Relaxed surfaces of Y3ScO (Pm-3m)

Miller indices refer to the conventional cell with roughly a = 4.9 Å. A slab's termination, or an adsorbate's site, needn't be the most stable one. Unless it was free, the lattice is the bulk crystal's, which may come from another functional.

A (111) slab (8 O, 8 Sc and 24 Y atoms, net moment 0.8 μB), relaxed in r2SCAN:
40
Lattice="6.9726 0 0 0 11.9097 0 0 0 26.6054" pbc="T T F"
Y 1.681 4.81 9.095
Y 5.291 4.81 9.095
Sc 0 7.697 9.072
Y 3.486 7.776 9.078
Y 1.83 10.684 9.131
Y 5.143 10.684 9.131
Sc 3.486 1.901 9.18
Y 0 1.959 9.157
O 0 11.737 9.223
O 3.486 9.7 10.526
O 0 3.837 10.556
Sc 0 11.737 11.633
Sc 3.486 5.753 11.771
Y 1.743 2.813 11.929
Y 5.23 2.813 11.929
Y 0 5.792 11.889
Y 1.751 8.733 11.913
Y 5.222 8.733 11.913
Y 3.486 11.721 11.931
O 3.486 1.775 13.323
O 0 7.757 13.282
Y 1.736 0.799 14.693
Y 5.237 0.799 14.693
Y 3.486 3.74 14.717
Y 1.743 6.719 14.676
Y 5.229 6.719 14.676
Y 0 9.72 14.674
Sc 0 3.779 14.835
Sc 3.486 9.704 14.973
O 3.486 5.695 16.049
O 0 11.742 16.079
Sc 0 7.632 17.426
Y 3.486 7.573 17.449
O 3.486 9.705 17.382
Y 0 1.756 17.527
Sc 3.486 1.835 17.533
Y 1.805 4.722 17.511
Y 5.168 4.722 17.511
Y 1.657 10.758 17.475
Y 5.316 10.758 17.475

A (100) slab (4 O, 4 Sc and 12 Y atoms, net moment 1.2 μB), relaxed in r2SCAN with the first 10 atoms held:
20
Lattice="4.9303 0 0 0 4.9303 0 0 0 32.1968" pbc="T T F"
Y 2.465 0 12.478
Y 0 2.465 12.478
O 2.465 2.465 12.478
Sc 0 0 14.891
Y 2.465 2.465 14.891
Y 2.465 0 17.305
Y 0 2.465 17.305
O 2.465 2.465 17.305
Sc 0 0 19.719
Y 2.465 2.465 19.719
Y 2.465 0 7.686
Y 0 2.465 7.686
O 2.465 2.465 7.669
Sc 0 0 10.051
Y 2.465 2.465 10.089
Y 2.465 0 22.149
Y 0 2.465 22.149
O 2.465 2.465 22.11
Y 2.465 2.465 24.417
Sc 0 0 24.484

A (110) slab (6 O, 6 Sc and 18 Y atoms), relaxed in r2SCAN:
30
Lattice="6.9726 0 0 0 9.6553 0 0 0 25.7588" pbc="T T F"
Y 0 4.886 7.576
Sc 3.486 4.868 7.815
O 0 3.27 8.928
Y 1.805 2.217 9.434
Y 5.168 2.217 9.434
Y 1.808 7.361 9.395
Y 5.165 7.361 9.395
Sc 0 4.695 10.783
O 3.486 2.244 11.136
Y 3.486 4.774 11.108
O 3.486 7.198 11.173
Sc 0 9.541 11.228
Y 3.486 9.553 11.414
Y 1.75 2.329 12.881
Y 5.222 2.329 12.881
Y 1.736 7.156 12.881
Y 5.236 7.156 12.881
Y 0 4.727 14.35
Sc 3.486 4.713 14.532
O 0 2.371 14.587
O 0 7.073 14.625
Y 0 9.602 14.652
Sc 3.486 9.523 14.978
Y 1.682 7.045 16.329
Y 5.29 7.045 16.329
Y 1.678 2.533 16.365
Y 5.295 2.533 16.365
O 3.486 8.098 16.835
Sc 0 0.041 17.946
Y 3.486 0.06 18.185

A (221) slab (8 O, 8 Sc and 24 Y atoms, net moment 1.9 μB), relaxed in r2SCAN with the first 15 atoms held:
40
Lattice="6.9726 0 0 3.4863 10.2654 0 0 0 27.5965" pbc="T T F"
Y 1.743 5.035 11.749
Y 5.229 5.035 11.749
O 6.973 10.168 11.749
Y 3.486 2.173 12.569
Sc 6.973 2.173 12.569
O 3.486 4.443 13.388
Y 5.229 9.576 13.388
Y 8.716 9.576 13.388
Y 3.486 6.713 14.208
Sc 6.973 6.713 14.208
Y 1.743 3.851 15.028
Y 5.229 3.851 15.028
O 3.486 8.984 15.028
Sc 3.486 0.989 15.848
Y 6.973 0.989 15.848
Y 3.486 9.492 7.662
Sc 6.973 9.144 7.78
Y 5.276 6.278 8.501
Y 8.669 6.278 8.501
O 6.973 1.088 8.852
Y 6.973 3.324 9.203
Sc 3.486 3.427 9.277
O 6.973 5.613 10.084
Y 1.784 0.494 10.178
Y 5.188 0.494 10.178
Sc 3.486 7.873 10.808
Y 6.973 7.889 10.964
Y 5.221 8.405 16.645
Y 8.724 8.405 16.645
O 6.973 3.263 16.727
Y 6.973 5.556 17.291
Sc 3.486 5.592 17.424
O 6.973 7.724 18.27
Y 1.719 2.772 18.368
Y 5.254 2.772 18.368
O 3.486 1.826 19.12
Sc 3.486 9.839 19.129
Y 6.973 9.95 19.158
Y 5.285 6.993 19.761
Y 8.661 6.993 19.761

A (221) slab (8 O, 8 Sc and 24 Y atoms, net moment 1.2 μB), relaxed in r2SCAN with the first 15 atoms held:
40
Lattice="6.9726 0 0 3.4863 10.2654 0 0 0 27.5965" pbc="T T F"
Y 1.743 5.035 11.749
Y 5.229 5.035 11.749
O 6.973 10.168 11.749
Y 3.486 2.173 12.569
Sc 6.973 2.173 12.569
O 3.486 4.443 13.388
Y 5.229 9.576 13.388
Y 8.716 9.576 13.388
Y 3.486 6.713 14.208
Sc 6.973 6.713 14.208
Y 1.743 3.851 15.028
Y 5.229 3.851 15.028
O 3.486 8.984 15.028
Sc 3.486 0.989 15.848
Y 6.973 0.989 15.848
Y 3.486 9.551 7.587
Sc 6.973 9.113 7.747
Y 5.312 6.302 8.496
Y 8.633 6.302 8.496
O 6.973 1.062 8.807
Y 6.973 3.327 9.186
Sc 3.486 3.502 9.288
O 6.973 5.655 10.098
Y 1.785 0.513 10.181
Y 5.188 0.513 10.181
Sc 3.486 7.875 10.805
Y 6.973 7.901 10.969
O 6.973 3.265 16.741
Y 5.223 8.423 16.672
Y 8.722 8.423 16.672
Y 6.973 5.564 17.257
Sc 3.486 5.583 17.433
O 6.973 7.676 18.276
Y 1.716 2.775 18.391
Y 5.257 2.775 18.391
O 3.486 1.83 19.134
Sc 3.486 9.813 19.136
Y 6.973 9.94 19.165
Y 5.284 6.97 19.761
Y 8.661 6.97 19.761

A (111) slab (8 O, 8 Sc and 24 Y atoms), relaxed in r2SCAN with the first 20 atoms held:
40
Lattice="6.9726 0 0 0 11.9097 0 0 0 25.1922" pbc="T T F"
O 0 3.83 10.476
O 3.486 9.785 10.476
Y 1.743 2.809 11.89
Y 5.229 2.809 11.89
Y 0 5.787 11.89
Sc 3.486 5.787 11.89
Y 1.743 8.764 11.89
Y 5.229 8.764 11.89
Sc 0 11.741 11.89
Y 3.486 11.741 11.89
O 3.486 1.789 13.303
O 0 7.743 13.303
Y 1.743 0.768 14.716
Y 5.229 0.768 14.716
Sc 0 3.746 14.716
Y 3.486 3.746 14.716
Y 1.743 6.723 14.716
Y 5.229 6.723 14.716
Y 0 9.7 14.716
Sc 3.486 9.7 14.716
O 3.486 5.812 8.426
O 0 11.767 8.426
Y 0 1.902 9.046
Y 3.486 7.857 9.047
Y 1.704 4.815 9.069
Y 5.269 4.815 9.069
Y 1.782 10.769 9.069
Y 5.19 10.769 9.069
Sc 3.486 1.872 9.237
Sc 0 7.826 9.236
O 3.486 5.722 16.084
O 0 11.657 16.077
Y 0 1.687 17.447
Y 3.486 7.677 17.438
Sc 3.486 1.732 17.496
Y 1.806 4.759 17.523
Y 5.167 4.759 17.523
Sc 0 7.684 17.503
Y 1.693 10.71 17.505
Y 5.279 10.71 17.505

A (211) slab (12 O, 12 Sc and 36 Y atoms), relaxed in r2SCAN with the first 26 atoms held:
60
Lattice="10.8413 0 0 -2.2422 10.7942 0 0 0 27.3338" pbc="T T F"
Sc 8.599 1.786 11.661
Y -0.092 4.485 11.661
O 5.328 4.485 11.661
Sc 2.057 7.183 11.661
O -1.214 9.882 11.661
Y 4.207 9.882 11.661
Y 5.328 2.233 12.664
Y 7.478 4.931 12.664
Y -1.214 7.63 12.664
Y 0.936 10.328 12.664
Sc 2.057 2.679 13.667
Y 4.207 5.378 13.667
O 9.628 5.378 13.667
Sc 6.357 8.076 13.667
O 3.086 10.775 13.667
Y 8.507 10.775 13.667
Y 7.478 0.427 14.67
Y 9.628 3.126 14.67
Y 0.936 5.824 14.67
Y 3.086 8.523 14.67
Y 4.207 0.874 15.673
O 9.628 0.874 15.673
Sc 6.357 3.572 15.673
O 3.086 6.271 15.673
Y 8.507 6.271 15.673
Sc -0.185 8.97 15.673
Sc 10.824 0.012 7.802
Sc 4.282 5.409 7.802
Y 2.184 2.655 7.865
Y 6.483 8.052 7.865
Y 7.601 0.332 8.639
Y 9.803 3.087 8.613
Y 1.059 5.729 8.639
Y 3.261 8.484 8.613
Sc 4.327 0.874 9.672
O 1.059 3.564 9.674
Y 6.399 3.632 9.744
Sc 8.627 6.271 9.672
Y -0.142 9.029 9.744
O 5.358 8.961 9.674
Y 1.026 1.329 10.672
Y 3.186 4.045 10.692
Y 5.326 6.726 10.672
Y 7.485 9.442 10.692
Y 0.939 1.379 16.596
Y 3.067 4.024 16.612
Y 5.239 6.776 16.596
Y 7.367 9.421 16.612
O 3.015 1.831 17.614
Sc -0.294 4.56 17.584
O 7.315 7.228 17.614
Sc 4.005 9.958 17.584
Y 8.515 1.771 17.658
Y 1.973 7.168 17.658
Y 5.066 2.276 18.624
Y 7.265 5.07 18.606
Y -1.476 7.673 18.624
Y 0.724 10.467 18.606
O 7.088 2.952 18.796
O 0.547 8.349 18.796

A (211) slab (12 O, 12 Sc and 36 Y atoms), relaxed in r2SCAN with the first 20 atoms held:
60
Lattice="10.8413 0 0 -2.2422 10.7942 0 0 0 26.331" pbc="T T F"
Y 5.328 2.233 11.661
Y 7.478 4.931 11.661
Y -1.214 7.63 11.661
Y 0.936 10.328 11.661
Sc 2.057 2.679 12.664
Y 4.207 5.378 12.664
O 9.628 5.378 12.664
Sc 6.357 8.076 12.664
O 3.086 10.775 12.664
Y 8.507 10.775 12.664
Y 7.478 0.427 13.667
Y 9.628 3.126 13.667
Y 0.936 5.824 13.667
Y 3.086 8.523 13.667
Y 4.207 0.874 14.67
O 9.628 0.874 14.67
Sc 6.357 3.572 14.67
O 3.086 6.271 14.67
Y 8.507 6.271 14.67
Sc -0.185 8.97 14.67
Y 9.848 3.2 7.726
Y 3.307 8.597 7.726
Y 7.705 0.267 7.773
Y 1.163 5.664 7.773
Sc 4.426 0.789 8.621
Sc 8.725 6.187 8.621
O 1.061 3.536 8.714
Y 6.409 3.641 8.658
O 5.36 8.933 8.714
Y -0.132 9.039 8.658
Y 1.006 1.344 9.699
Y 5.305 6.741 9.699
Y 3.163 3.939 9.755
Y 7.463 9.336 9.755
Sc 8.569 1.812 10.522
Sc 2.027 7.209 10.522
O 5.323 4.493 10.606
O -1.219 9.89 10.606
Y -0.109 4.496 10.694
Y 4.191 9.893 10.694
Y 0.929 1.323 15.657
Y 3.098 4.038 15.689
Y 5.229 6.72 15.657
Y 7.397 9.435 15.689
Y 8.549 1.764 16.636
Sc -0.168 4.495 16.574
Y 2.007 7.161 16.636
Sc 4.132 9.892 16.574
O 3.029 1.796 16.706
O 7.329 7.193 16.706
Y 5.167 2.233 17.745
Y 7.346 5.005 17.699
Y -1.375 7.63 17.745
Y 0.804 10.402 17.699
O 7.173 2.892 17.837
O 0.631 8.289 17.837
Y 1.897 2.717 18.505
Y 6.197 8.114 18.505
Sc 4.045 5.371 18.573
Sc 8.344 10.768 18.573

A (310) slab (14 O, 14 Sc and 42 Y atoms), relaxed in r2SCAN:
70
Lattice="9.6553 0 0 0 15.5911 0 0 0 26.2138" pbc="T T F"
Y 4.897 14.199 7.565
Sc 4.806 6.011 7.719
Y 2.33 11.434 8.444
Y 7.342 11.42 8.405
Y 2.325 3.845 8.56
Y 7.298 3.887 8.57
O 3.389 13.307 8.693
Y 4.795 9.221 9.221
Sc 4.847 1.548 9.274
Sc 9.606 1.534 9.274
Y 9.618 9.202 9.347
O 2.307 9.284 9.282
O 7.246 9.324 9.262
Y 2.447 6.982 9.924
Y 7.139 7.006 9.947
Y 2.402 14.8 10.063
Y 7.243 14.804 10.084
Sc 4.757 12.539 10.408
O 2.357 4.686 10.687
O 7.245 4.698 10.699
Sc 9.59 12.398 10.718
Y 4.803 4.636 10.784
Y 9.63 4.679 10.849
Y 2.357 2.317 11.544
Y 7.237 2.318 11.548
Y 2.404 10.139 11.546
Y 7.167 10.163 11.54
Sc 4.802 7.759 12.303
O 2.335 15.544 12.347
Y 9.613 15.586 12.344
Y 4.79 0.005 12.363
Sc 9.614 7.802 12.381
O 7.229 15.531 12.384
Y 2.392 5.458 13.103
Y 7.219 5.456 13.111
Y 7.201 13.248 13.116
Y 2.374 13.258 13.099
Sc 4.786 3.113 13.834
O 2.402 10.975 13.83
Sc 9.63 3.155 13.912
Y 4.786 10.92 13.871
Y 9.619 10.91 13.852
O 7.163 10.961 13.868
Y 2.338 0.752 14.675
Y 7.232 0.776 14.669
Y 2.41 8.597 14.667
Y 7.186 8.598 14.671
Y 4.802 6.236 15.366
Y 9.63 6.279 15.431
O 2.418 6.217 15.516
O 7.185 6.229 15.528
Sc 4.762 14.109 15.497
Sc 9.584 13.967 15.806
Y 2.417 11.701 16.131
Y 7.23 11.706 16.151
Y 2.312 3.909 16.267
Y 7.274 3.932 16.291
O 7.134 1.632 16.934
Y 4.79 1.712 16.866
Sc 0.02 9.367 16.942
Sc 4.778 9.38 16.941
O 2.418 1.592 16.954
Y 9.623 1.695 16.995
O 8.217 13.199 17.52
Y 2.471 7.028 17.645
Y 7.152 7.07 17.655
Y 2.514 15.087 17.81
Y 7.157 15.072 17.771
Sc 9.633 4.905 18.496
Y 0.069 12.307 18.649

A (310) slab (14 O, 14 Sc and 42 Y atoms, net moment 1.1 μB), relaxed in r2SCAN with the first 30 atoms held:
70
Lattice="9.6553 0 0 0 15.5911 0 0 0 26.9933" pbc="T T F"
Y 0 4.677 11.548
O 2.414 4.677 11.548
Y 4.828 4.677 11.548
O 7.241 4.677 11.548
Sc 0 12.473 11.548
Sc 4.828 12.473 11.548
Y 2.414 2.339 12.327
Y 7.241 2.339 12.327
Y 2.414 10.134 12.327
Y 7.241 10.134 12.327
Y 0 0 13.107
O 2.414 0 13.107
Y 4.828 0 13.107
O 7.241 0 13.107
Sc 0 7.796 13.107
Sc 4.828 7.796 13.107
Y 2.414 5.457 13.886
Y 7.241 5.457 13.886
Y 2.414 13.252 13.886
Y 7.241 13.252 13.886
Sc 0 3.118 14.666
Sc 4.828 3.118 14.666
Y 0 10.914 14.666
O 2.414 10.914 14.666
Y 4.828 10.914 14.666
O 7.241 10.914 14.666
Y 2.414 0.78 15.446
Y 7.241 0.78 15.446
Y 2.414 8.575 15.446
Y 7.241 8.575 15.446
Y 2.439 0.368 7.666
Y 7.216 0.368 7.666
O 2.412 13.86 8.428
O 7.243 13.86 8.428
Y 4.828 13.833 8.588
Y 0 13.907 8.593
Y 2.419 3.867 9.327
Y 7.236 3.867 9.327
Y 2.391 11.64 9.278
Y 7.264 11.64 9.278
Sc 0 1.516 9.803
Sc 4.828 1.495 9.854
O 2.397 9.343 10.002
O 7.258 9.343 10.002
Y 0 9.352 10.036
Y 4.828 9.385 10.035
Y 2.418 7.092 10.837
Y 7.237 7.092 10.837
Y 2.397 14.798 10.792
Y 7.259 14.798 10.792
Y 0 6.237 16.214
Y 4.828 6.248 16.221
O 2.411 6.256 16.218
O 7.245 6.256 16.218
Sc 0 13.99 16.182
Sc 4.828 13.959 16.177
Y 2.416 11.644 16.86
Y 7.239 11.644 16.86
Y 2.451 3.941 17.085
Y 7.205 3.941 17.085
O 2.522 1.745 17.47
O 7.133 1.745 17.47
Sc 0 9.347 17.74
Sc 4.828 9.366 17.73
Y 0 1.632 17.793
Y 4.828 1.524 17.851
Y 2.418 7.054 18.401
Y 7.237 7.054 18.401
Sc 0 4.828 19.293
Sc 4.828 4.921 19.32
